Relaxed crystal structures

RbZnF3 (P63/mmc), relaxed in r2SCAN:
{"group": "P6_3/mmc", "cell": {"a": 5.889, "c": 14.405}, "sites": [["Rb", "2b", 0, 0, 0.25], ["Rb", "4f", "1/3", "2/3", 0.0957], ["Zn", "2a", 0, 0, 0], ["Zn", "4f", "1/3", "2/3", 0.6536], ["F", "6h", 0.5167, 0.0334, 0.25], ["F", "12k", 0.1656, 0.3312, 0.5799]]}

Rb14Si4Te3F24 (R3), relaxed in r2SCAN:
{"group": "R3", "cell": {"a": 15.829, "c": 14.66}, "sites": [["Rb", "3a", 0, 0, 0.25], ["Rb", "3a", 0, 0, 0.7525], ["Rb", "9b", 0.2851, 0.8581, 0.248], ["Rb", "9b", 0.2878, 0.8578, 0.7503], ["Rb", "9b", 0.7158, 0.1448, 0.2513], ["Rb", "9b", 0.7138, 0.144, 0.7482], ["Si", "3a", 0, 0, 0.0017], ["Si", "9b", 0.2861, 0.857, -0.001], ["Te", "9b", 0.715, 0.143, -0.0003], ["F", "9b", 0.0766, 0.0955, 0.0686], ["F", "9b", 0.9235, 0.9044, 0.9348], ["F", "9b", 0.3626, 0.9527, 0.0659], ["F", "9b", 0.1905, 0.8379, 0.066], ["F", "9b", 0.3051, 0.7805, 0.0659], ["F", "9b", 0.2096, 0.7615, 0.9321], ["F", "9b", 0.3816, 0.876, 0.9321], ["F", "9b", 0.267, 0.9336, 0.9322]]}

Cs6Rb8Si4Te3F24 (R-3m), relaxed in r2SCAN:
{"group": "R-3m", "cell": {"a": 6.071, "c": 106.538}, "sites": [["Te", "3a", 0, 0, 0], ["Te", "6c", 0, 0, 0.4295], ["Cs", "6c", 0, 0, 0.321], ["Cs", "6c", 0, 0, 0.7505], ["Cs", "6c", 0, 0, 0.1085], ["Rb", "6c", 0, 0, 0.0364], ["Rb", "6c", 0, 0, 0.3931], ["Rb", "6c", 0, 0, 0.466], ["Rb", "6c", 0, 0, 0.8218], ["Si", "6c", 0, 0, 0.7148], ["Si", "6c", 0, 0, 0.1442], ["F", "18h", 0.1325, 0.265, 0.7239], ["F", "18h", 0.8675, 0.735, 0.7056], ["F", "18h", 0.1321, 0.2642, 0.1534], ["F", "18h", 0.8676, 0.7352, 0.135]]}

Cs4Rb10Si4Te3F24 (R-3m), relaxed in r2SCAN:
{"group": "R-3m", "cell": {"a": 6.026, "c": 105.419}, "sites": [["Te", "3a", 0, 0, 0], ["Te", "6c", 0, 0, 0.1409], ["Cs", "6c", 0, 0, 0.4612], ["Cs", "6c", 0, 0, 0.8216], ["Rb", "6c", 0, 0, 0.3217], ["Rb", "6c", 0, 0, 0.0351], ["Rb", "6c", 0, 0, 0.3907], ["Rb", "6c", 0, 0, 0.7472], ["Rb", "6c", 0, 0, 0.1036], ["Si", "6c", 0, 0, 0.7128], ["Si", "6c", 0, 0, 0.4251], ["F", "18h", 0.1329, 0.2658, 0.7221], ["F", "18h", 0.867, 0.734, 0.7036], ["F", "18h", 0.1333, 0.2666, 0.4343], ["F", "18h", 0.867, 0.734, 0.4158]]}

Cs4Rb6K4Si4Te3F24 (R-3m), relaxed in r2SCAN:
{"group": "R-3m", "cell": {"a": 5.945, "c": 104.666}, "sites": [["Te", "3a", 0, 0, 0], ["Te", "6c", 0, 0, 0.1403], ["Cs", "6c", 0, 0, 0.46], ["Cs", "6c", 0, 0, 0.8217], ["Rb", "6c", 0, 0, 0.3222], ["K", "6c", 0, 0, 0.0347], ["K", "6c", 0, 0, 0.3895], ["Rb", "6c", 0, 0, 0.7458], ["Rb", "6c", 0, 0, 0.1024], ["Si", "6c", 0, 0, 0.7119], ["Si", "6c", 0, 0, 0.4234], ["F", "18h", 0.1352, 0.2704, 0.7212], ["F", "18h", 0.8646, 0.7292, 0.7026], ["F", "18h", 0.1349, 0.2698, 0.4328], ["F", "18h", 0.8655, 0.731, 0.414]]}

Cs2Rb6K6Si4Te3F24 (R-3m), relaxed in r2SCAN:
{"group": "R-3m", "cell": {"a": 5.883, "c": 102.429}, "sites": [["Te", "3a", 0, 0, 0], ["Te", "6c", 0, 0, 0.1394], ["Cs", "6c", 0, 0, 0.8214], ["Rb", "6c", 0, 0, 0.4598], ["Rb", "6c", 0, 0, 0.746], ["Rb", "6c", 0, 0, 0.1029], ["K", "6c", 0, 0, 0.3224], ["K", "6c", 0, 0, 0.0342], ["K", "6c", 0, 0, 0.3893], ["Si", "6c", 0, 0, 0.7113], ["Si", "6c", 0, 0, 0.424], ["F", "18h", 0.1364, 0.2728, 0.7208], ["F", "18h", 0.8635, 0.727, 0.7018], ["F", "18h", 0.1359, 0.2718, 0.4337], ["F", "18h", 0.8643, 0.7286, 0.4145]]}

Cs2Rb2(BF4)2Te (R-3m), relaxed in r2SCAN:
{"group": "R-3m", "cell": {"a": 6.139, "c": 38.259}, "sites": [["Te", "3a", 0, 0, 0], ["Cs", "6c", 0, 0, 0.301], ["Rb", "6c", 0, 0, 0.1039], ["B", "6c", 0, 0, 0.7882], ["F", "6c", 0, 0, 0.8243], ["F", "18h", 0.876, 0.752, 0.7752]]}

Cs2Rb6K4Na2Si4Te3F24 (R-3m), relaxed in r2SCAN:
{"group": "R-3m", "cell": {"a": 5.825, "c": 101.474}, "sites": [["Te", "3a", 0, 0, 0], ["Te", "6c", 0, 0, 0.1389], ["Cs", "6c", 0, 0, 0.8213], ["Rb", "6c", 0, 0, 0.4588], ["Rb", "6c", 0, 0, 0.7442], ["Rb", "6c", 0, 0, 0.1019], ["Na", "6c", 0, 0, 0.323], ["K", "6c", 0, 0, 0.0329], ["K", "6c", 0, 0, 0.3873], ["Si", "6c", 0, 0, 0.709], ["Si", "6c", 0, 0, 0.4226], ["F", "18h", 0.1374, 0.2748, 0.7188], ["F", "18h", 0.8627, 0.7254, 0.6994], ["F", "18h", 0.1372, 0.2744, 0.4323], ["F", "18h", 0.863, 0.726, 0.413]]}

Cs2Rb6K6Si4Te3F24 (R-3m), relaxed in r2SCAN:
{"group": "R-3m", "cell": {"a": 5.955, "c": 101.446}, "sites": [["Te", "3a", 0, 0, 0], ["Te", "6c", 0, 0, 0.7121], ["K", "6c", 0, 0, 0.3225], ["K", "6c", 0, 0, 0.0346], ["K", "6c", 0, 0, 0.3907], ["Rb", "6c", 0, 0, 0.7475], ["Rb", "6c", 0, 0, 0.1041], ["Rb", "6c", 0, 0, 0.4613], ["Cs", "6c", 0, 0, 0.8214], ["Si", "6c", 0, 0, 0.4255], ["Si", "6c", 0, 0, 0.1399], ["F", "18h", 0.1342, 0.2684, 0.4352], ["F", "18h", 0.8657, 0.7314, 0.4158], ["F", "18h", 0.1344, 0.2688, 0.1497], ["F", "18h", 0.8657, 0.7314, 0.1303]]}

Rb8K6Si4Te3F24 (R-3m), relaxed in r2SCAN:
{"group": "R-3m", "cell": {"a": 5.896, "c": 100.514}, "sites": [["Te", "3a", 0, 0, 0], ["Te", "6c", 0, 0, 0.7129], ["K", "6c", 0, 0, 0.3221], ["K", "6c", 0, 0, 0.035], ["K", "6c", 0, 0, 0.3918], ["Rb", "6c", 0, 0, 0.7487], ["Rb", "6c", 0, 0, 0.1061], ["Rb", "6c", 0, 0, 0.4634], ["Rb", "6c", 0, 0, 0.8214], ["Si", "6c", 0, 0, 0.4271], ["Si", "6c", 0, 0, 0.1424], ["F", "18h", 0.1355, 0.271, 0.4369], ["F", "18h", 0.8644, 0.7288, 0.4173], ["F", "18h", 0.1357, 0.2714, 0.1521], ["F", "18h", 0.8643, 0.7286, 0.1326]]}

Cs2Rb6K6Si4Te3F24 (I-4m2), relaxed in r2SCAN:
{"group": "I-4m2", "cell": {"a": 5.815, "c": 59.553}, "sites": [["Te", "2a", 0, 0, 0], ["Te", "4e", 0, 0, 0.7084], ["Cs", "4e", 0, 0, 0.2279], ["K", "4f", 0, 0.5, 0.0365], ["Rb", "4f", 0, 0.5, 0.9651], ["Rb", "4f", 0, 0.5, 0.1064], ["Rb", "4f", 0, 0.5, 0.8938], ["K", "4f", 0, 0.5, 0.175], ["K", "4f", 0, 0.5, 0.825], ["Si", "4e", 0, 0, 0.5702], ["Si", "4e", 0, 0, 0.1425], ["F", "4e", 0, 0, 0.5417], ["F", "4e", 0, 0, 0.5988], ["F", "4e", 0, 0, 0.1139], ["F", "4e", 0, 0, 0.1712], ["F", "16j", 0.2068, 0.2056, 0.5702], ["F", "16j", 0.2059, 0.2059, 0.1425]]}

Cs2Rb6K6Si4Te3F24 (I4mm), relaxed in r2SCAN:
{"group": "I4mm", "cell": {"a": 5.818, "c": 59.469}, "sites": [["Te", "2a", 0, 0, 0], ["Te", "2a", 0, 0, 0.5674], ["Te", "2a", 0, 0, 0.417], ["Cs", "2a", 0, 0, 0.4805], ["Cs", "2a", 0, 0, 0.9363], ["K", "4b", 0, 0.5, 0.0337], ["K", "4b", 0, 0.5, 0.1015], ["K", "4b", 0, 0.5, 0.3835], ["Rb", "4b", 0, 0.5, 0.1706], ["Rb", "4b", 0, 0.5, 0.2426], ["Rb", "4b", 0, 0.5, 0.3147], ["Si", "2a", 0, 0, 0.1343], ["Si", "2a", 0, 0, 0.7066], ["Si", "2a", 0, 0, 0.2787], ["Si", "2a", 0, 0, 0.851], ["F", "2a", 0, 0, 0.1059], ["F", "2a", 0, 0, 0.163], ["F", "2a", 0, 0, 0.678], ["F", "2a", 0, 0, 0.7352], ["F", "2a", 0, 0, 0.2501], ["F", "2a", 0, 0, 0.3073], ["F", "2a", 0, 0, 0.8223], ["F", "2a", 0, 0, 0.8797], ["F", "8c", 0.2062, 0.2062, 0.1344], ["F", "8c", 0.206, 0.206, 0.7066], ["F", "8c", 0.206, 0.206, 0.2787], ["F", "8c", 0.2058, 0.2058, 0.8509]]}
